Relaxed structures from a DFT study of these cases:
- an O vacancy with 2 La in place of 2 Hf beside it near the interface of amorphous HfO2 on amorphous InGaZnO4
- an O vacancy near the interface of amorphous HfO2 on amorphous InGaZnO4

They can include metastable forms and reference structures, such as a clean host or a free molecule. Learned potentials proposed many of the starting structures, and made any amorphous part.

A periodic cell (Ga20Hf38In20La2O159Zn20), relaxed in r2SCAN:
259
Lattice="11 0 0 0 11 0 0 0 26.3517" pbc="T T T"
O 7.808 1.123 0.056
O 5.991 8.441 0.15
In 1.692 9.354 0.218
O 5.163 0.104 0.453
O 4.303 5.761 0.488
Ga 0.81 4.379 0.734
O 3.382 8.305 0.709
In 9.479 2.203 0.898
O 10.347 5.651 0.916
Zn 5.236 2.05 0.995
O 0.175 8.006 1.122
Zn 6.92 7.502 1.612
O 7.575 9.823 1.563
O 7.122 5.436 1.723
In 4.83 9.577 1.826
O 0.72 10.317 1.839
In 1.854 1.068 1.893
In 9.654 9.604 1.858
O 0.716 2.856 1.971
O 1.785 5.359 2.043
Zn 7.254 0.637 2.098
O 3.639 2.168 2.178
Ga 8.941 5.531 2.232
O 6.618 2.438 2.341
In 3.594 6.607 2.282
O 8.741 7.473 2.288
Ga 0.593 6.79 2.458
O 9.266 0.858 2.612
O 9.2 3.686 2.617
O 5.316 7.758 2.834
O 3.191 10.465 2.803
Zn 2.929 3.779 2.896
Zn 6.186 4.194 2.964
O 1.947 7.813 3.137
O 5.809 10.875 3.384
O 4.484 4.846 3.489
Ga 1.617 9.616 3.522
O 10.413 5.948 3.648
Zn 4.21 0.969 3.692
In 0.096 3.884 3.763
Zn 8.193 2.456 3.869
O 10.312 9.272 3.901
O 1.245 0.609 4.066
In 10.215 0.359 4.549
O 7.612 5.97 4.543
In 9.097 7.59 4.515
O 1.976 3.933 4.608
In 5.761 7.136 4.793
Ga 6.836 10.333 4.772
O 6.755 3.252 4.976
O 3.638 6.72 4.96
O 7.278 8.614 4.967
O 8.18 0.621 5.146
O 10.145 2.616 5.091
O 3.762 1.74 5.406
O 2.115 9.391 5.367
In 3.633 4.702 5.591
Ga 7.249 4.761 5.891
In 2.084 0.503 6.035
Zn 5.494 2.059 6.045
Ga 3.021 7.976 6.095
O 5.994 -0.001 6.278
O 5.6 5.5 6.369
O 0.006 10.668 6.408
O 9.943 7.447 6.454
O 4.808 8.342 6.689
Zn 0.399 8.749 6.682
Ga 10.684 2.979 6.823
Ga 7.839 0.825 7.016
O 0.205 4.685 7.254
O 8.426 4.791 7.29
O 1.055 1.832 7.44
O 1.855 7.422 7.381
Ga 4.97 10.027 7.447
Ga 9.861 5.953 7.486
O 6.624 2.123 7.591
O 3.218 10.552 7.635
O 9.331 2 7.663
O 3.216 4.318 7.686
Zn 5.524 6.859 7.799
O 8.591 10.395 7.885
Zn 1.772 5.631 8.123
In 10.469 0.287 8.368
Zn 2.394 2.602 8.483
O 0.708 9.509 8.738
In 7.915 3.268 8.843
O 7.059 7.257 8.871
O 5.865 10.291 8.997
O 4.177 2.34 9.168
O 10.357 6.507 9.242
In 7.696 9.143 9.236
Ga 2.536 9.827 9.213
Ga 4.467 4.24 9.28
O 4.51 6.181 9.289
Zn 5.815 1.26 9.401
O 6.297 4.3 9.632
Ga 0.015 8.147 9.839
O 7.628 1.546 10.044
O 9.47 3.858 10.008
O 3.924 8.816 9.965
O 2.031 5.815 10.086
O 2.332 0.279 10.278
O 1.555 2.858 10.365
O 9.467 8.906 10.439
O 10.244 0.687 10.464
Ga 3.337 7.11 10.501
In 6.392 6.154 10.562
Ga 9.731 5.519 10.732
O 1.546 8.176 10.882
O 3.807 4.033 11.134
Ga 5.084 9.876 11.146
In 3.426 1.811 11.201
In 10.625 2.604 11.189
Zn 0.758 10.85 11.235
O 5.205 0.724 11.289
Ga 1.853 4.455 11.283
O 6.961 9.416 11.277
O 8.245 6.262 11.469
In 7.998 0.333 11.576
O 10.994 4.703 11.852
O 4.673 6.573 11.912
In 8.665 8.245 12.368
Ga 1.132 8.23 12.727
Ga 4.098 4.958 12.831
O 4.434 9.335 12.772
O 1.346 10.039 12.807
O 10.495 7.404 12.853
O 0.434 1.788 13.002
O 9.199 10.311 13.031
O 2.276 4.101 13.148
O 7.247 1.081 13.365
O 3.502 1.343 13.398
O 5.428 3.836 13.442
Zn 5.515 1.856 13.456
Zn 5.519 7.939 13.53
O 2.026 6.951 13.637
Zn 0.034 10.954 13.773
O 7.375 7.714 13.873
Zn 3.425 10.301 14.118
La 0.182 5.414 14.194
Hf 1.942 2.338 14.329
O 4.086 5.775 14.586
Hf 8.375 0.179 14.776
O 2.06 9.169 15.103
O 4.749 8.165 15.327
Hf 5.172 4.374 15.433
Zn 8.077 6.819 15.427
Hf 2.917 7.326 15.448
O 5.667 2.296 15.518
O 10.345 10.714 15.507
O 8.984 1.905 15.582
O 0.602 3.198 15.599
O 1.65 0.841 15.787
O 3.26 3.196 15.818
O 6.814 5.376 15.941
O 9.93 6.326 15.869
O 7.172 10.3 15.94
O 4.412 10.69 15.895
O 1.675 5.713 16.089
Hf 4.257 1.459 16.686
Hf 10.714 1.57 16.688
Hf 5.675 9.207 16.765
Hf 1.069 9.801 16.788
O 7.34 7.887 17.019
La 7.459 2.854 17.078
O 2.063 7.961 17.304
O 10.491 8.435 17.3
Hf 1.859 3.818 17.39
Hf 0.274 6.539 17.415
O 5.26 4.291 17.537
O 10.918 4.476 17.653
O 4.822 7.505 17.891
O 10.66 10.929 17.954
O 5.707 1.513 18.067
Hf 6.554 6.126 18.148
O 2.433 10.493 18.138
O 9.337 2.141 18.239
O 8.106 4.709 18.222
O 0.96 2.193 18.311
O 3.319 2.476 18.35
Hf 8.771 8.782 18.319
O 7.885 10.554 18.64
O 2.156 5.348 18.709
O 5.113 9.937 18.667
Hf 3.413 8.603 19.034
Hf 4.976 3.354 19.343
Hf 9.805 3.993 19.261
O 7.925 7.256 19.347
O 10.46 6.254 19.353
Hf 9.564 0.539 19.625
Hf 2.407 0.949 19.667
O 5.611 5.409 19.813
O 1.53 7.979 19.815
Hf 6.174 0.283 19.871
O 9.841 9.149 20.025
O 6.752 2.646 20.078
O 4.441 1.392 20.401
Hf 1.295 5.944 20.414
O 0.436 0.345 20.578
O 2.848 10.097 20.607
O 9.624 2.333 20.69
O 0.378 4.167 20.742
O 8.653 4.862 20.695
O 4.132 7.748 20.724
O 3.969 3.947 20.936
O 7.995 0.311 20.998
Hf 9.142 6.778 21.021
Hf 0.665 9.285 21.125
O 2.156 2.103 21.383
O 5.88 10.02 21.514
Hf 7.428 3.631 21.715
Hf 4.577 5.852 21.662
O 0.041 7.161 21.816
Hf 0.268 2.377 21.867
O 7.801 7.943 21.934
O 2.449 6.062 22.042
O 6.442 5.295 22.329
Hf 4.049 9.303 22.285
Hf 3.993 2.421 22.393
Hf 7.819 9.895 22.447
O 1.984 8.813 22.648
O 9.991 9.664 22.601
O 3.913 0.301 22.867
O 6.058 2.487 22.85
O 8.875 5.816 22.978
O 4.998 7.48 23.137
O 8.628 2.996 23.221
O 4.069 4.383 23.291
O 0.506 0.916 23.452
O 0.322 3.498 23.541
Hf 1.427 7.071 23.505
Hf 7.156 6.824 23.634
O 8.453 0.222 24.04
O 7.181 8.862 24.172
O 3.171 2.185 24.332
Hf 9.616 4.486 24.357
Hf 10.324 10.508 24.414
O 6.051 0.376 24.547
Hf 7.23 2.065 24.561
O -0.001 6.098 24.638
O 3.867 9.336 24.552
O 2.844 6.439 24.76
Hf 4.056 0.307 24.892
O 5.792 5.905 24.927
O 0.523 8.703 24.898
Hf 1.121 2.137 25.006
Hf 3.943 4.412 25.242
O 8.361 6.442 25.381
Hf 4.482 7.482 25.367
O 8.156 3.671 25.59
O 5.501 3.099 25.725
Hf 7.179 10.105 25.83
O 10.743 0.873 25.945
O 10.658 3.406 25.934
Hf 10.061 7.341 25.906
O 9.235 9.338 25.938
O 2.182 3.752 26.019
O 2.317 0.438 26.119
Zn 6.806 4.908 26.256

A periodic cell (Ga20Hf38In20La2O159Zn20), relaxed in HSE06:
259
Lattice="11 0 0 0 11 0 0 0 26.3517" pbc="T T T"
O 7.974 1.205 0.028
O 6.081 8.524 0.105
O 4.346 5.881 0.336
In 1.728 9.472 0.273
O 5.274 0.188 0.442
O 3.448 8.426 0.615
Ga 0.846 4.399 0.727
O 10.392 5.668 0.77
Zn 5.237 2.122 1
In 9.664 2.112 0.981
O 0.186 8.035 1.163
O 7.724 9.885 1.5
O 7.213 5.478 1.555
Zn 6.939 7.507 1.574
In 4.926 9.661 1.789
In 1.939 1.153 1.941
O 0.769 10.37 1.919
O 0.712 2.864 1.956
O 1.824 5.426 2.013
In 9.709 9.504 1.974
Zn 7.309 0.666 2.127
Ga 9.025 5.548 2.094
In 3.62 6.717 2.068
O 3.676 2.307 2.264
O 6.611 2.47 2.375
O 8.727 7.438 2.35
Ga 0.679 6.865 2.539
O 9.25 3.73 2.558
O 3.295 10.626 2.697
O 9.268 0.918 2.757
Zn 6.275 4.287 2.811
O 5.302 7.826 2.768
Zn 3.11 3.967 3.017
O 2.06 7.918 3.092
O 4.648 5.149 3.321
O 5.918 10.86 3.426
Ga 1.857 9.738 3.541
O 10.475 5.949 3.615
Zn 4.348 1.051 3.733
In 0.092 3.864 3.772
Zn 8.262 2.462 3.864
O 10.164 9.169 4.015
O 1.235 0.6 4.158
O 7.519 5.762 4.546
O 1.981 3.967 4.597
In 5.585 6.855 4.636
In 8.983 7.432 4.594
In 10.249 0.202 4.692
Ga 6.833 10.168 4.857
O 7.118 8.393 4.954
O 10.047 2.62 5.07
O 6.88 2.973 5.131
O 3.456 6.624 5.132
O 2.551 9.591 5.247
O 8.263 0.311 5.353
O 3.801 1.779 5.449
Ga 7.174 4.572 5.923
In 3.347 4.707 5.925
Ga 3.012 8.079 6.106
In 2.127 0.59 6.157
Zn 5.52 1.94 6.194
O 5.454 5.234 6.294
O 5.964 10.869 6.337
O 9.774 7.215 6.586
O 0.128 10.538 6.594
Ga 10.411 2.917 6.832
O 4.803 8.21 6.753
Zn 0.002 8.61 7.047
Ga 7.872 0.687 7.156
O 0.955 1.965 7.386
O 8.209 4.648 7.443
Ga 4.858 9.916 7.424
O 10.871 4.534 7.571
O 1.942 7.817 7.579
Zn 5.624 6.661 7.656
O 3.147 10.469 7.689
O 6.615 1.922 7.781
O 9.265 1.896 7.858
O 2.899 4.564 7.932
Ga 9.593 5.886 7.874
O 8.593 10.38 8.196
Zn 1.371 3.562 8.506
In 10.672 0.316 8.579
O 7.214 6.973 8.669
Zn 2.691 6.444 8.819
Ga 2.118 9.467 8.942
O 4.126 2.277 9.015
In 7.809 3.186 9.012
O 0.188 9.156 8.953
O 5.727 10.063 9.035
O 4.609 5.947 9.145
In 7.548 8.898 9.141
Ga 4.4 4.079 9.408
Zn 5.601 1.074 9.484
O 9.963 6.565 9.629
O 1.627 0.123 9.757
O 3.39 8.486 9.884
O 6.208 4.104 10.146
O 7.199 1.593 10.427
O 1.145 3.047 10.381
O 9.041 3.905 10.503
Ga 10.554 8.193 10.466
O 10.213 0.831 10.633
In 2.886 1.629 10.573
O 1.925 6.127 10.585
In 6.184 6.254 10.55
O 8.918 9.179 10.71
Ga 4.801 9.455 10.726
O 6.33 8.398 11.002
O 4.556 0.268 11.15
O 3.534 3.874 11.069
Ga 9.473 5.628 11.223
In 8.398 0.214 11.357
O 1.152 8.682 11.403
Ga 1.662 4.516 11.457
In 10.314 2.673 11.605
Ga 2.768 7.536 11.582
Zn 0.798 10.738 11.557
O 7.809 6.154 11.833
Zn 6.802 3.054 11.877
O 4.498 6.367 11.991
O 10.856 4.718 12.167
O 10.032 7.369 12.325
O 3.964 8.908 12.402
O 2.233 0.875 12.467
In 8.016 8.241 12.492
Ga 4.054 4.707 12.737
O 8.239 1.998 12.855
O 10.57 9.992 12.916
O 7.537 10.321 12.986
Zn 3.771 10.705 13.024
O 2.346 3.853 13.234
O 1.938 6.983 13.244
Ga 0.434 8.313 13.201
O 5.567 3.78 13.261
O 0.181 2.13 13.441
Zn 5.165 7.578 13.415
Zn 10.556 0.383 14.118
Hf 2.208 2.017 14.242
O 6.928 7.828 14.242
Hf 7.545 0.776 14.382
La 10.834 4.434 14.583
O 4.09 5.632 14.573
O 3.689 0.635 14.71
O 1.022 8.525 14.972
Hf 2.627 7.108 15.147
O 4.265 8.273 15.081
O 6.228 2.193 15.33
Hf 5.264 4.206 15.306
Zn 8.124 6.724 15.376
O 9.103 0.439 15.45
O 6.204 10.669 15.525
O 0.922 0.319 15.575
O 9.481 2.951 15.681
O 9.941 6.222 15.75
O 1.119 2.825 15.76
O 3.634 2.969 15.806
O 6.845 5.352 15.895
O 1.647 5.507 15.947
Hf 5.726 8.806 16.283
Hf 4.857 0.95 16.409
Hf 10.662 1.633 16.695
Hf 0.907 9.636 16.78
O 7.514 7.983 16.898
La 7.672 3.04 17.055
O 2.147 7.887 17.113
Hf 0.293 6.392 17.261
O 10.464 8.267 17.348
Hf 2.117 3.632 17.374
O 0.068 4.32 17.549
O 5.42 4.252 17.468
O 4.67 10.099 17.467
O 5.055 7.536 17.781
O 10.419 10.762 17.769
O 5.962 1.529 18.078
Hf 6.668 6.101 18.106
O 2.199 10.382 18.119
O 8.3 4.83 18.179
O 1.054 2.051 18.301
O 9.37 2.089 18.29
Hf 8.787 8.85 18.287
O 3.47 2.388 18.355
O 2.282 5.296 18.598
O 7.85 10.577 18.729
Hf 3.466 8.659 18.776
Hf 5.105 3.337 19.273
Hf 10.028 3.943 19.253
O 10.609 6.175 19.264
O 8.014 7.285 19.296
Hf 9.746 0.5 19.617
Hf 2.562 0.914 19.554
O 5.742 5.406 19.729
O 1.647 8.027 19.703
Hf 6.508 0.609 19.98
O 9.851 9.174 20.021
O 6.927 2.727 20.147
Hf 1.461 5.977 20.273
O 3.39 10.145 20.295
O 4.67 1.493 20.41
O 0.64 0.19 20.456
O 4.254 7.753 20.513
O 9.966 2.292 20.616
O 8.81 4.809 20.591
O 0.567 4.205 20.709
O 4.074 3.992 20.85
Hf 9.245 6.73 20.909
O 8.252 0.452 21.068
Hf 0.662 9.214 21.053
O 2.303 2.038 21.305
O 6.123 10.09 21.388
Hf 4.662 5.924 21.539
O 0.127 7.17 21.706
Hf 7.571 3.783 21.791
Hf 0.475 2.44 21.884
O 2.557 6.132 21.943
O 8.004 7.939 21.907
Hf 4.241 9.361 22.089
O 6.505 5.405 22.248
Hf 4.131 2.475 22.324
Hf 7.99 9.888 22.398
O 2.13 8.887 22.456
O 10.137 9.658 22.592
O 4.096 0.343 22.787
O 6.219 2.572 22.859
O 8.899 5.678 22.853
O 5.097 7.568 22.983
O 8.857 2.961 23.136
O 4.155 4.418 23.216
O 0.607 0.966 23.442
Hf 1.567 7.158 23.399
O 0.499 3.559 23.543
Hf 7.269 6.871 23.57
O 8.58 0.23 24.012
O 7.253 8.93 24.089
O 3.25 2.206 24.262
Hf 9.749 4.523 24.314
O 3.984 9.402 24.446
Hf 10.458 10.528 24.404
Hf 7.451 2.058 24.485
O 0.113 6.182 24.492
O 6.173 0.453 24.553
O 2.955 6.52 24.64
Hf 4.175 0.343 24.826
O 5.892 6.031 24.838
O 0.695 8.772 24.887
Hf 1.237 2.153 25.01
Hf 3.954 4.496 25.16
O 8.531 6.561 25.217
Hf 4.584 7.591 25.26
O 8.15 3.795 25.359
O 5.47 3.251 25.791
Hf 10.206 7.393 25.821
Hf 7.321 10.155 25.793
O 10.69 3.366 25.918
O 9.346 9.346 25.85
O 10.894 0.835 25.953
O 2.221 3.81 25.99
O 2.446 0.51 26.126
Zn 6.757 4.866 26.152

A periodic cell (Ga20Hf40In20O160Zn20), relaxed in r2SCAN:
260
Lattice="11 0 0 0 11 0 0 0 26.3517" pbc="T T T"
O 7.917 1.155 0.047
O 6.065 8.46 0.106
In 1.732 9.4 0.242
O 5.252 0.135 0.418
O 4.378 5.763 0.374
O 3.452 8.34 0.617
Ga 0.841 4.391 0.673
O 10.348 5.624 0.748
In 9.619 2.127 0.932
Zn 5.252 2.07 0.959
O 0.203 7.99 1.128
O 7.67 9.857 1.512
O 7.167 5.456 1.63
Zn 6.944 7.498 1.573
In 4.915 9.625 1.792
In 1.914 1.124 1.877
O 0.705 2.861 1.91
In 9.699 9.514 1.915
O 0.755 10.34 1.882
O 1.819 5.422 1.96
Zn 7.292 0.652 2.115
Ga 9.003 5.539 2.111
In 3.639 6.662 2.11
O 3.676 2.264 2.174
O 8.741 7.451 2.306
O 6.585 2.455 2.372
Ga 0.687 6.856 2.522
O 9.226 3.712 2.551
O 9.244 0.922 2.739
O 3.279 10.601 2.692
O 5.327 7.787 2.779
Zn 3.022 3.896 2.881
Zn 6.208 4.249 2.885
O 2.048 7.918 3.096
O 5.892 10.873 3.431
O 4.558 5.023 3.451
Ga 1.807 9.74 3.527
O 10.465 5.953 3.591
Zn 4.324 1.062 3.697
In 0.074 3.85 3.734
Zn 8.225 2.483 3.849
O 10.213 9.222 3.987
O 1.232 0.665 4.094
O 1.963 3.956 4.508
O 7.599 5.853 4.555
In 9.035 7.496 4.553
In 10.233 0.286 4.654
In 5.671 7.004 4.709
Ga 6.834 10.266 4.878
O 3.526 6.766 5.036
O 7.186 8.503 4.982
O 10.028 2.645 5.08
O 6.86 3.103 5.102
O 2.473 9.654 5.261
O 8.25 0.415 5.379
O 3.816 1.848 5.402
In 3.474 4.765 5.662
Ga 7.227 4.678 5.94
In 2.1 0.683 6.108
Ga 3.009 8.137 6.081
Zn 5.523 2.04 6.173
O 5.537 5.407 6.285
O 5.958 10.973 6.356
O 9.84 7.325 6.544
O 0.074 10.704 6.581
Ga 10.47 2.983 6.825
O 4.791 8.309 6.773
Zn 0.015 8.787 6.923
Ga 7.873 0.783 7.19
O 0.998 2.042 7.402
Ga 4.826 10.023 7.428
O 10.921 4.604 7.546
O 8.216 4.789 7.503
O 2.898 4.772 7.631
O 1.93 7.936 7.562
Zn 5.6 6.746 7.708
O 3.126 10.64 7.719
O 6.607 2.05 7.784
Ga 9.688 5.963 7.772
O 9.268 2.025 7.863
O 8.578 10.545 8.341
Zn 1.581 3.661 8.401
In 10.667 0.507 8.692
Zn 2.675 6.447 8.652
O 7.155 7.189 8.75
O 0.167 9.31 8.842
Ga 2.098 9.579 8.923
In 7.859 3.261 9.047
O 5.676 10.227 9.041
O 4.143 2.527 9.114
O 4.603 6.018 9.208
In 7.51 9.102 9.323
Zn 5.579 1.218 9.469
O 9.97 6.645 9.562
Ga 4.508 4.226 9.682
O 3.383 8.596 9.844
O 1.556 0.156 9.882
O 1.371 3.139 10.241
O 6.316 4.318 10.241
Ga 10.595 8.312 10.255
O 7.154 1.704 10.46
O 2.118 6.067 10.479
In 2.876 1.671 10.576
In 6.25 6.515 10.58
O 10.106 1.105 10.729
O 8.932 3.902 10.717
Ga 4.7 9.652 10.712
O 9.004 9.089 10.862
Ga 9.451 5.63 11.048
O 6.255 8.667 11.122
O 4.553 0.442 11.165
O 1.07 8.435 11.342
O 3.683 3.983 11.436
Ga 1.738 4.5 11.432
In 8.357 0.367 11.497
Ga 2.79 7.53 11.455
Zn 0.601 0.268 11.736
Zn 6.82 3.146 11.87
O 10.954 5.033 11.935
O 7.977 6.393 11.893
O 4.582 6.644 11.982
In 9.93 2.992 12.366
O 3.754 9.102 12.368
O 2.272 1.077 12.522
Ga 4.332 5.026 12.823
O 10.62 9.925 12.833
In 8.487 8.471 12.908
O 8.072 2.037 12.986
Zn 5.308 8.147 13.155
Ga 0.667 8.431 13.202
O 7.782 10.448 13.228
Zn 3.651 10.832 13.17
O 1.729 3.96 13.331
O 5.971 4.235 13.262
O 1.971 6.851 13.267
O 10.221 7.261 13.321
O 0.031 1.687 13.449
Zn 7.322 5.791 13.739
O 9.483 4.444 13.938
Hf 0.213 5.539 14.02
O 6.931 7.736 14.112
Zn 10.502 0.01 14.308
Hf 1.964 2.117 14.337
O 4.143 5.557 14.598
Hf 7.672 0.996 14.753
O 3.55 0.693 14.878
O 1.401 8.7 14.902
O 4.428 8.336 14.969
Hf 2.838 7.155 15.168
O 6.007 2.145 15.359
Hf 5.248 4.023 15.481
O 7.082 5.132 15.573
O 6.304 10.631 15.609
O 9.162 0.014 15.659
O 0.886 0.268 15.679
O 3.342 3.143 15.742
O 1.582 5.597 15.71
O 8.855 2.458 15.751
O 0.734 2.768 15.784
O 10.135 6.036 15.771
Hf 8.924 4.435 16.037
Hf 5.897 8.697 16.261
Hf 4.873 0.748 16.496
Hf 10.397 1.435 16.74
Hf 1.011 9.601 16.804
O 7.592 7.893 16.914
O 2.283 7.814 17.099
O 10.59 8.162 17.246
Hf 1.927 3.452 17.318
Hf 0.451 6.324 17.318
O 5.386 4.362 17.412
O 10.797 4.231 17.46
O 5.075 7.363 17.644
O 4.809 9.913 17.555
O 8.255 4.695 17.924
O 10.453 10.602 17.901
O 5.875 1.442 18.119
Hf 6.704 6.087 18.124
O 2.327 10.36 18.077
Hf 8.885 8.781 18.213
O 0.979 1.934 18.332
O 3.429 2.364 18.293
O 9.282 1.973 18.362
O 2.038 5.229 18.428
Hf 3.534 8.57 18.765
O 7.884 10.45 18.763
Hf 5.182 3.251 19.151
Hf 9.846 3.821 19.226
O 10.565 6.101 19.239
O 8.014 7.218 19.264
Hf 2.556 0.883 19.553
O 1.657 7.913 19.635
Hf 9.681 0.468 19.665
O 5.81 5.348 19.717
Hf 6.477 0.527 19.939
O 9.893 8.874 20.03
O 6.881 2.609 20.202
Hf 1.395 5.863 20.271
O 3.27 10.036 20.333
O 4.602 1.388 20.368
O 0.588 0.135 20.485
O 8.643 4.804 20.459
O 4.298 7.666 20.456
O 0.494 4.099 20.627
O 9.812 2.267 20.726
O 4.107 3.91 20.746
Hf 9.241 6.716 20.863
Hf 0.7 9.133 21.001
O 8.205 0.355 21.093
O 2.274 2.01 21.285
O 6.07 10.013 21.384
Hf 4.672 5.824 21.498
O 0.16 7.047 21.692
Hf 7.588 3.687 21.788
Hf 0.433 2.372 21.867
O 2.561 6.036 21.894
O 7.965 7.873 21.896
Hf 4.218 9.296 22.088
Hf 4.12 2.415 22.266
O 6.486 5.294 22.259
Hf 7.942 9.823 22.422
O 2.117 8.78 22.457
O 10.103 9.593 22.57
O 4.047 0.276 22.764
O 8.902 5.575 22.787
O 6.177 2.52 22.857
O 5.074 7.478 22.966
O 8.783 2.905 23.236
O 4.129 4.36 23.16
O 0.595 0.899 23.422
Hf 1.569 7.052 23.376
O 0.467 3.509 23.502
Hf 7.249 6.781 23.532
O 8.54 0.141 24.045
O 7.203 8.835 24.105
O 3.249 2.17 24.237
Hf 9.698 4.491 24.339
O 3.969 9.33 24.442
Hf 10.432 10.473 24.377
O 6.142 0.386 24.524
Hf 7.344 2.066 24.545
O 0.113 6.112 24.497
O 2.964 6.421 24.642
Hf 4.147 0.289 24.797
O 5.878 5.941 24.833
O 0.669 8.706 24.859
Hf 1.217 2.11 24.975
Hf 3.969 4.418 25.117
O 8.531 6.466 25.161
Hf 4.585 7.52 25.252
O 8.158 3.754 25.489
O 5.529 3.141 25.704
Hf 10.194 7.343 25.806
Hf 7.29 10.106 25.78
O 10.858 0.809 25.932
O 10.705 3.341 25.879
O 9.323 9.292 25.879
O 2.231 3.764 25.963
O 2.422 0.453 26.086
Zn 6.734 4.853 26.214
